Relaxed structures from a DFT study of Si2H6 adsorbed on Si-terminated tetragonal MoSi2(112) precovered with 4.0 N(CH3)2 per nm²

They can include metastable forms and reference structures, such as a clean host or a free molecule. Learned potentials proposed many of the starting structures, and made any amorphous part.

A slab (C10H36Mo24N5Si62), relaxed in rev-vdW-DF2 with the first 48 atoms held:
137
Lattice="12.8556 0 0 -3.222 9.6417 0 0 0 30" pbc="T T F"
Si 3.178 3.18 6
Si 9.606 3.18 6
Si -0.039 6.394 6
Si 6.389 6.394 6
Si 3.172 9.608 6
Si 9.6 9.608 6
Si 5.609 2.397 6.673
Si 12.036 2.397 6.673
Si 2.392 5.611 6.673
Si 8.82 5.611 6.673
Si -0.825 8.825 6.673
Si 5.603 8.825 6.673
Mo 1.581 1.583 7.321
Mo 8.009 1.583 7.321
Mo 4.793 4.797 7.321
Mo 11.22 4.797 7.321
Mo 1.576 8.011 7.321
Mo 8.004 8.011 7.321
Si 3.982 0.769 7.968
Si 10.41 0.769 7.968
Si 0.765 3.983 7.968
Si 7.193 3.983 7.968
Si 3.977 7.197 7.968
Si 10.404 7.197 7.968
Si 3.196 3.199 8.641
Si 9.624 3.199 8.641
Si -0.02 6.413 8.641
Si 6.407 6.413 8.641
Si 3.191 9.627 8.641
Si 9.619 9.627 8.641
Mo 5.597 2.385 9.289
Mo 12.024 2.385 9.289
Mo 2.38 5.599 9.289
Mo 8.808 5.599 9.289
Mo -0.836 8.813 9.289
Mo 5.591 8.813 9.289
Si 1.57 1.571 9.937
Si 7.997 1.571 9.937
Si 4.781 4.785 9.937
Si 11.209 4.785 9.937
Si 1.564 7.999 9.937
Si 7.992 7.999 9.937
Si 4 0.787 10.609
Si 10.428 0.787 10.609
Si 0.784 4.001 10.609
Si 7.212 4.001 10.609
Si 3.995 7.215 10.609
Si 10.423 7.215 10.609
Mo 9.624 3.193 11.249
Mo 6.401 6.412 11.237
Mo 3.192 9.624 11.247
Mo 3.198 3.197 11.252
Mo -0.019 6.414 11.258
Mo 9.614 9.629 11.264
Si 5.616 8.832 11.842
Si 5.62 2.394 11.864
Si 12.036 2.41 11.871
Si 2.39 5.617 11.862
Si 8.834 5.618 11.861
Si -0.823 8.832 11.877
Si 4.786 4.79 12.734
Si 1.576 8.003 12.747
Si 1.588 1.576 12.764
Si 7.989 1.586 12.753
Si 11.21 4.782 12.796
Si 8.004 8.004 12.755
Mo 4.018 0.794 13.135
Mo 0.807 4.013 13.146
Mo 7.223 4.025 13.121
Mo 4.006 7.221 13.145
Mo 10.421 7.215 13.135
Mo 10.441 0.805 13.16
Si 3.191 3.145 13.833
Si 9.578 3.174 13.835
Si -0.043 6.37 13.835
Si 6.368 6.38 13.806
Si 3.132 9.601 13.845
Si 9.632 9.588 13.848
Si 5.617 8.885 14.29
Si -0.68 2.399 14.489
Si 5.646 2.534 14.466
Si 2.545 5.563 14.483
Si 8.789 5.732 14.484
Si -0.648 8.745 14.508
N 5.813 2.342 16.201
N 11.959 2.458 16.229
H 7.873 2.814 16.194
N 2.663 5.509 16.22
N 8.608 5.879 16.212
H -0.59 4.547 16.281
H 3.71 7.331 16.329
N -0.674 8.765 16.264
H 1.444 0.925 16.359
H 1.682 3.653 16.441
H 6.754 4.869 16.353
H 10.335 7.067 16.364
H 11.419 0.43 16.468
H 3.85 1.663 16.501
H 0.56 7.067 16.491
H 7.496 1.143 16.694
C 7.153 2.199 16.752
C -1.114 3.762 16.846
H 5.107 0.467 16.916
C 11.244 1.41 16.936
C 4.848 1.548 16.939
H 10.149 1.59 16.937
H 10.662 4.02 16.865
C 1.796 0.112 17.012
C 2.244 4.385 17.039
C 7.417 5.509 16.952
C 3.434 6.482 16.971
C 9.487 6.739 16.98
C 0.016 7.805 17.101
H 6.847 6.416 17.242
H 8.946 7.641 17.333
H 4.364 6.03 17.372
H 3.123 3.878 17.482
H 5.762 8.743 17.47
H -2.315 9.305 17.499
H 2.415 0.56 17.813
H 7.169 2.505 17.813
H 2.849 6.865 17.829
H -0.686 7.258 17.762
H 0.756 8.31 17.755
H -0.741 3.764 17.887
H 1.597 4.725 17.87
H 7.681 4.968 17.88
H 9.871 6.214 17.877
H 11.581 1.365 17.989
H 4.816 1.87 17.997
Si 5.413 8.94 18.914
H 3.925 8.996 19.042
H 9.194 0.608 19.365
H 5.695 5.888 19.835
H 7.765 7.128 20.087
Si 6.28 7.205 20.233
H 5.957 7.451 21.67

A slab (C10H36Mo24N5Si62), relaxed in rev-vdW-DF2 with the first 48 atoms held:
137
Lattice="12.8556 0 0 -3.222 9.6417 0 0 0 30" pbc="T T F"
Si 3.178 3.18 6
Si 9.606 3.18 6
Si -0.039 6.394 6
Si 6.389 6.394 6
Si 3.172 9.608 6
Si 9.6 9.608 6
Si 5.609 2.397 6.673
Si 12.036 2.397 6.673
Si 2.392 5.611 6.673
Si 8.82 5.611 6.673
Si -0.825 8.825 6.673
Si 5.603 8.825 6.673
Mo 1.581 1.583 7.321
Mo 8.009 1.583 7.321
Mo 4.793 4.797 7.321
Mo 11.22 4.797 7.321
Mo 1.576 8.011 7.321
Mo 8.004 8.011 7.321
Si 3.982 0.769 7.968
Si 10.41 0.769 7.968
Si 0.765 3.983 7.968
Si 7.193 3.983 7.968
Si 3.977 7.197 7.968
Si 10.404 7.197 7.968
Si 3.196 3.199 8.641
Si 9.624 3.199 8.641
Si -0.02 6.413 8.641
Si 6.407 6.413 8.641
Si 3.191 9.627 8.641
Si 9.619 9.627 8.641
Mo 5.597 2.385 9.289
Mo 12.024 2.385 9.289
Mo 2.38 5.599 9.289
Mo 8.808 5.599 9.289
Mo -0.836 8.813 9.289
Mo 5.591 8.813 9.289
Si 1.57 1.571 9.937
Si 7.997 1.571 9.937
Si 4.781 4.785 9.937
Si 11.209 4.785 9.937
Si 1.564 7.999 9.937
Si 7.992 7.999 9.937
Si 4 0.787 10.609
Si 10.428 0.787 10.609
Si 0.784 4.001 10.609
Si 7.212 4.001 10.609
Si 3.995 7.215 10.609
Si 10.423 7.215 10.609
Mo 9.624 3.193 11.249
Mo 6.401 6.412 11.237
Mo 3.192 9.624 11.247
Mo 3.198 3.198 11.253
Mo -0.019 6.414 11.258
Mo 9.614 9.629 11.264
Si 5.616 8.832 11.841
Si 5.62 2.393 11.864
Si 12.036 2.41 11.871
Si 2.39 5.617 11.862
Si 8.833 5.619 11.862
Si -0.823 8.833 11.877
Si 4.785 4.79 12.733
Si 1.576 8.003 12.747
Si 1.588 1.576 12.764
Si 7.988 1.586 12.753
Si 11.21 4.783 12.795
Si 8.003 8.004 12.755
Mo 4.017 0.794 13.135
Mo 0.806 4.014 13.147
Mo 7.222 4.025 13.121
Mo 4.006 7.222 13.145
Mo 10.421 7.215 13.135
Mo 10.441 0.806 13.159
Si 3.19 3.146 13.834
Si 9.577 3.174 13.835
Si -0.044 6.371 13.836
Si 6.369 6.38 13.808
Si 3.131 9.601 13.845
Si 9.631 9.588 13.848
Si 5.616 8.886 14.289
Si -0.683 2.4 14.49
Si 5.64 2.538 14.467
Si 2.541 5.568 14.483
Si 8.791 5.73 14.484
Si -0.649 8.745 14.508
N 5.805 2.347 16.202
N 11.95 2.46 16.23
H 7.875 2.773 16.187
N 2.658 5.518 16.219
N 8.613 5.875 16.212
H -0.616 4.551 16.281
H 3.729 7.326 16.323
N -0.675 8.769 16.264
H 1.441 0.928 16.356
H 1.657 3.674 16.444
H 6.771 4.843 16.353
H 10.326 7.082 16.364
H 11.419 0.429 16.468
H 3.828 1.712 16.511
H 0.57 7.08 16.494
H 7.463 1.112 16.694
C 7.143 2.175 16.749
C -1.134 3.762 16.846
H 5.06 0.488 16.919
C 11.239 1.408 16.936
C 4.826 1.574 16.944
H 10.143 1.582 16.935
H 10.639 4.011 16.862
C 1.792 0.116 17.01
C 2.216 4.406 17.043
C 7.428 5.487 16.953
C 3.438 6.485 16.969
C 9.483 6.743 16.981
C 0.015 7.81 17.103
H 6.848 6.386 17.251
H 8.932 7.639 17.337
H 4.359 6.022 17.378
H 3.084 3.897 17.505
H 5.782 8.733 17.485
H -2.321 9.308 17.494
H 2.409 0.564 17.812
H 7.169 2.485 17.809
H 2.853 6.883 17.82
H -0.688 7.254 17.756
H 0.745 8.319 17.764
H -0.764 3.768 17.887
H 1.561 4.761 17.862
H 7.701 4.944 17.878
H 9.875 6.221 17.876
H 11.575 1.363 17.989
H 4.805 1.898 18.001
Si 5.427 8.921 18.928
H 3.94 9.011 19.045
H 9.236 0.57 19.398
H 5.632 5.853 19.811
H 7.724 7.043 20.11
Si 6.239 7.15 20.235
H 5.901 7.384 21.671

A slab (C10H36Mo24N5Si62), relaxed in rev-vdW-DF2 with the first 48 atoms held:
137
Lattice="12.8556 0 0 -3.222 9.6417 0 0 0 30" pbc="T T F"
Si 3.178 3.18 6
Si 9.606 3.18 6
Si -0.039 6.394 6
Si 6.389 6.394 6
Si 3.172 9.608 6
Si 9.6 9.608 6
Si 5.609 2.397 6.673
Si 12.036 2.397 6.673
Si 2.392 5.611 6.673
Si 8.82 5.611 6.673
Si -0.825 8.825 6.673
Si 5.603 8.825 6.673
Mo 1.581 1.583 7.321
Mo 8.009 1.583 7.321
Mo 4.793 4.797 7.321
Mo 11.22 4.797 7.321
Mo 1.576 8.011 7.321
Mo 8.004 8.011 7.321
Si 3.982 0.769 7.968
Si 10.41 0.769 7.968
Si 0.765 3.983 7.968
Si 7.193 3.983 7.968
Si 3.977 7.197 7.968
Si 10.404 7.197 7.968
Si 3.196 3.199 8.641
Si 9.624 3.199 8.641
Si -0.02 6.413 8.641
Si 6.407 6.413 8.641
Si 3.191 9.627 8.641
Si 9.619 9.627 8.641
Mo 5.597 2.385 9.289
Mo 12.024 2.385 9.289
Mo 2.38 5.599 9.289
Mo 8.808 5.599 9.289
Mo -0.836 8.813 9.289
Mo 5.591 8.813 9.289
Si 1.57 1.571 9.937
Si 7.997 1.571 9.937
Si 4.781 4.785 9.937
Si 11.209 4.785 9.937
Si 1.564 7.999 9.937
Si 7.992 7.999 9.937
Si 4 0.787 10.609
Si 10.428 0.787 10.609
Si 0.784 4.001 10.609
Si 7.212 4.001 10.609
Si 3.995 7.215 10.609
Si 10.423 7.215 10.609
Mo 9.624 3.193 11.249
Mo 6.401 6.412 11.238
Mo 3.192 9.624 11.247
Mo 3.198 3.199 11.253
Mo -0.019 6.413 11.258
Mo 9.614 9.63 11.264
Si 5.617 8.831 11.841
Si 5.62 2.393 11.865
Si 12.036 2.411 11.871
Si 2.39 5.617 11.862
Si 8.832 5.619 11.861
Si -0.823 8.832 11.876
Si 4.785 4.792 12.732
Si 1.575 8.003 12.748
Si 1.588 1.577 12.762
Si 7.987 1.586 12.751
Si 11.209 4.782 12.798
Si 8.003 8.003 12.758
Mo 4.016 0.794 13.133
Mo 0.806 4.015 13.149
Mo 7.222 4.024 13.122
Mo 4.007 7.222 13.144
Mo 10.421 7.215 13.134
Mo 10.44 0.805 13.159
Si 3.186 3.148 13.834
Si 9.576 3.172 13.834
Si -0.045 6.373 13.836
Si 6.368 6.38 13.81
Si 3.128 9.604 13.847
Si 9.631 9.59 13.848
Si 5.608 8.895 14.288
Si -0.686 2.402 14.49
Si 5.624 2.55 14.466
Si 2.535 5.581 14.485
Si 8.796 5.722 14.48
Si -0.656 8.754 14.506
N 5.77 2.362 16.203
N 11.937 2.459 16.23
H 7.866 2.628 16.181
N 2.652 5.534 16.22
N 8.63 5.862 16.207
H -0.716 4.562 16.269
H 10.331 7.088 16.342
H 3.84 7.268 16.32
N -0.673 8.777 16.262
H 1.435 0.932 16.365
H 1.551 3.748 16.442
H 6.82 4.781 16.363
H 11.478 0.412 16.476
H 3.75 1.877 16.517
H 0.574 7.09 16.483
H 7.326 1.018 16.739
C 7.089 2.105 16.759
C -1.206 3.755 16.835
H 10.558 3.96 16.84
C 11.249 1.387 16.929
H 10.146 1.52 16.899
C 1.79 0.117 17.015
H 4.893 0.581 16.961
C 4.736 1.68 16.958
C 7.473 5.426 16.967
C 3.466 6.468 16.975
C 9.494 6.744 16.965
C 2.109 4.473 17.051
C 0.02 7.817 17.096
H 6.878 6.3 17.304
H 8.936 7.638 17.316
H 4.337 5.956 17.432
H 5.965 8.685 17.535
H -2.319 9.303 17.498
H 2.924 3.94 17.577
H -0.681 7.259 17.75
H 2.406 0.563 17.818
H 7.14 2.443 17.81
H 1.428 4.883 17.82
H 2.881 6.929 17.794
H 0.752 8.323 17.757
H -0.845 3.783 17.879
H 7.784 4.867 17.87
H 9.896 6.233 17.863
H 11.564 1.367 17.99
H 4.733 2.032 18.006
Si 5.799 8.899 19.008
H 8.756 0.707 19.255
H 4.613 8.118 19.473
H 8.919 8.954 19.717
H 7.938 6.763 20.068
Si 7.704 8.232 20.203
H 7.516 8.55 21.651

A slab (C10H36Mo24N5Si62), relaxed in rev-vdW-DF2 with the first 48 atoms held:
137
Lattice="12.8556 0 0 -3.222 9.6417 0 0 0 30" pbc="T T F"
Si 3.178 3.18 6
Si 9.606 3.18 6
Si -0.039 6.394 6
Si 6.389 6.394 6
Si 3.172 9.608 6
Si 9.6 9.608 6
Si 5.609 2.397 6.673
Si 12.036 2.397 6.673
Si 2.392 5.611 6.673
Si 8.82 5.611 6.673
Si -0.825 8.825 6.673
Si 5.603 8.825 6.673
Mo 1.581 1.583 7.321
Mo 8.009 1.583 7.321
Mo 4.793 4.797 7.321
Mo 11.22 4.797 7.321
Mo 1.576 8.011 7.321
Mo 8.004 8.011 7.321
Si 3.982 0.769 7.968
Si 10.41 0.769 7.968
Si 0.765 3.983 7.968
Si 7.193 3.983 7.968
Si 3.977 7.197 7.968
Si 10.404 7.197 7.968
Si 3.196 3.199 8.641
Si 9.624 3.199 8.641
Si -0.02 6.413 8.641
Si 6.407 6.413 8.641
Si 3.191 9.627 8.641
Si 9.619 9.627 8.641
Mo 5.597 2.385 9.289
Mo 12.024 2.385 9.289
Mo 2.38 5.599 9.289
Mo 8.808 5.599 9.289
Mo -0.836 8.813 9.289
Mo 5.591 8.813 9.289
Si 1.57 1.571 9.937
Si 7.997 1.571 9.937
Si 4.781 4.785 9.937
Si 11.209 4.785 9.937
Si 1.564 7.999 9.937
Si 7.992 7.999 9.937
Si 4 0.787 10.609
Si 10.428 0.787 10.609
Si 0.784 4.001 10.609
Si 7.212 4.001 10.609
Si 3.995 7.215 10.609
Si 10.423 7.215 10.609
Mo 9.624 3.193 11.248
Mo 6.401 6.412 11.238
Mo 3.192 9.623 11.247
Mo 3.197 3.199 11.253
Mo -0.019 6.413 11.258
Mo 9.614 9.63 11.264
Si 5.617 8.831 11.841
Si 5.62 2.393 11.864
Si 12.036 2.41 11.872
Si 2.389 5.616 11.863
Si 8.833 5.62 11.861
Si -0.822 8.832 11.875
Si 4.786 4.792 12.734
Si 1.575 8.002 12.749
Si 1.588 1.577 12.761
Si 7.987 1.586 12.752
Si 11.21 4.782 12.796
Si 8.003 8.004 12.759
Mo 4.016 0.794 13.132
Mo 7.223 4.025 13.122
Mo 4.007 7.221 13.145
Mo 10.423 7.216 13.133
Mo 10.439 0.805 13.158
Mo 0.806 4.014 13.152
Si 3.184 3.148 13.834
Si 9.577 3.172 13.833
Si -0.046 6.373 13.837
Si 6.371 6.38 13.811
Si 3.127 9.604 13.847
Si 9.633 9.591 13.848
Si 5.606 8.895 14.288
Si -0.689 2.396 14.495
Si 5.616 2.557 14.461
Si 2.531 5.585 14.484
Si 8.805 5.723 14.482
Si -0.652 8.754 14.505
H 7.869 2.583 16.141
N 5.768 2.379 16.198
N 11.925 2.443 16.235
N 2.649 5.536 16.22
N 8.643 5.86 16.208
H -0.768 4.55 16.274
H 3.916 7.212 16.311
N -0.657 8.784 16.261
H 1.437 0.927 16.369
H 1.495 3.783 16.445
H 6.846 4.757 16.359
H 10.323 7.114 16.352
H 11.499 0.387 16.477
H 3.738 1.956 16.533
H 0.624 7.12 16.474
H 7.293 1.004 16.749
C 7.086 2.098 16.744
C -1.238 3.732 16.842
C 11.267 1.357 16.941
H 10.162 1.473 16.934
H 10.523 3.917 16.854
C 1.803 0.117 17.017
H 4.847 0.633 16.987
C 4.721 1.736 16.969
C 7.491 5.407 16.965
C 3.504 6.436 16.971
C 9.502 6.738 16.978
C 2.061 4.503 17.054
C 0.049 7.827 17.09
H 6.887 6.271 17.305
H 4.346 5.885 17.434
H 8.933 7.608 17.365
H -2.298 9.295 17.508
H 2.85 3.954 17.604
H 5.773 8.731 17.6
H -0.646 7.246 17.731
H 2.422 0.569 17.815
H 7.162 2.466 17.782
H 1.376 4.942 17.805
H 2.937 6.931 17.785
H 0.763 8.342 17.765
H -0.871 3.768 17.885
H 7.808 4.848 17.866
H 9.928 6.208 17.853
H 11.603 1.331 17.994
H 4.735 2.102 18.013
Si 5.818 8.567 19.087
H 5.734 7.112 19.413
H 2.745 9.337 19.473
H 7.129 9.084 19.585
Si 7.263 0.045 20.131
H 7.442 1.527 20.074
H 3.969 9.278 21.566

A slab (C10H36Mo24N5Si62), relaxed in rev-vdW-DF2 with the first 48 atoms held:
137
Lattice="12.8556 0 0 -3.222 9.6417 0 0 0 30" pbc="T T F"
Si 3.178 3.18 6
Si 9.606 3.18 6
Si -0.039 6.394 6
Si 6.389 6.394 6
Si 3.172 9.608 6
Si 9.6 9.608 6
Si 5.609 2.397 6.673
Si 12.036 2.397 6.673
Si 2.392 5.611 6.673
Si 8.82 5.611 6.673
Si -0.825 8.825 6.673
Si 5.603 8.825 6.673
Mo 1.581 1.583 7.321
Mo 8.009 1.583 7.321
Mo 4.793 4.797 7.321
Mo 11.22 4.797 7.321
Mo 1.576 8.011 7.321
Mo 8.004 8.011 7.321
Si 3.982 0.769 7.968
Si 10.41 0.769 7.968
Si 0.765 3.983 7.968
Si 7.193 3.983 7.968
Si 3.977 7.197 7.968
Si 10.404 7.197 7.968
Si 3.196 3.199 8.641
Si 9.624 3.199 8.641
Si -0.02 6.413 8.641
Si 6.407 6.413 8.641
Si 3.191 9.627 8.641
Si 9.619 9.627 8.641
Mo 5.597 2.385 9.289
Mo 12.024 2.385 9.289
Mo 2.38 5.599 9.289
Mo 8.808 5.599 9.289
Mo -0.836 8.813 9.289
Mo 5.591 8.813 9.289
Si 1.57 1.571 9.937
Si 7.997 1.571 9.937
Si 4.781 4.785 9.937
Si 11.209 4.785 9.937
Si 1.564 7.999 9.937
Si 7.992 7.999 9.937
Si 4 0.787 10.609
Si 10.428 0.787 10.609
Si 0.784 4.001 10.609
Si 7.212 4.001 10.609
Si 3.995 7.215 10.609
Si 10.423 7.215 10.609
Mo 9.624 3.193 11.248
Mo 6.401 6.412 11.238
Mo 3.192 9.624 11.248
Mo 3.198 3.198 11.253
Mo -0.019 6.413 11.257
Mo 9.615 9.629 11.264
Si 5.617 8.831 11.841
Si 5.62 2.393 11.865
Si 12.035 2.41 11.871
Si 2.39 5.617 11.861
Si 8.833 5.619 11.862
Si -0.823 8.832 11.877
Si 4.785 4.791 12.735
Si 1.575 8.003 12.748
Si 1.588 1.577 12.762
Si 7.988 1.587 12.751
Si 11.209 4.782 12.797
Si 8.003 8.004 12.757
Mo 4.017 0.794 13.134
Mo 0.806 4.014 13.148
Mo 7.223 4.024 13.122
Mo 4.007 7.222 13.143
Mo 10.421 7.215 13.135
Mo 10.44 0.805 13.159
Si 3.187 3.147 13.835
Si 9.576 3.173 13.835
Si -0.045 6.372 13.835
Si 6.368 6.381 13.809
Si 3.129 9.604 13.846
Si 9.632 9.59 13.848
Si 5.608 8.895 14.288
Si -0.685 2.397 14.489
Si 5.629 2.549 14.469
Si 2.53 5.579 14.478
Si 8.79 5.731 14.485
Si -0.651 8.751 14.507
N 5.781 2.368 16.206
N 11.945 2.455 16.229
H 7.872 2.676 16.183
N 2.647 5.545 16.213
N 8.624 5.87 16.213
H -0.714 4.558 16.265
H 3.82 7.289 16.282
N -0.663 8.774 16.262
H 1.441 0.925 16.368
H 6.792 4.824 16.37
H 10.347 7.065 16.355
H 11.508 0.404 16.484
H 3.77 1.857 16.524
H 1.567 3.75 16.459
H 0.587 7.088 16.48
H 7.365 1.056 16.747
C 7.106 2.138 16.762
C -1.195 3.749 16.836
C 11.286 1.377 16.946
H 10.568 3.951 16.852
C 3.465 6.49 16.948
C 1.802 0.113 17.017
H 4.93 0.578 16.973
H 10.181 1.501 16.951
C 4.758 1.675 16.965
C 7.453 5.466 16.968
C 9.513 6.72 16.982
C 2.127 4.483 17.056
C 0.035 7.815 17.094
H 6.871 6.355 17.287
H 4.349 5.988 17.391
H 8.974 7.611 17.364
H -2.303 9.296 17.506
H 2.954 3.959 17.574
H 5.606 8.601 17.581
H 2.421 0.563 17.816
H 7.15 2.48 17.812
H 1.452 4.891 17.834
H 2.888 6.951 17.774
H -0.663 7.256 17.75
H 0.768 8.322 17.753
H -0.824 3.78 17.877
H 7.745 4.914 17.882
H 9.92 6.178 17.858
H 11.633 1.355 17.995
H 4.751 2.032 18.012
Si 5.946 8.764 19.029
H 7.434 8.799 19.164
H 8.619 0.429 19.504
H 5.583 5.689 19.845
H 3.603 7.008 20.327
Si 5.097 7.013 20.339
H 5.554 7.187 21.751
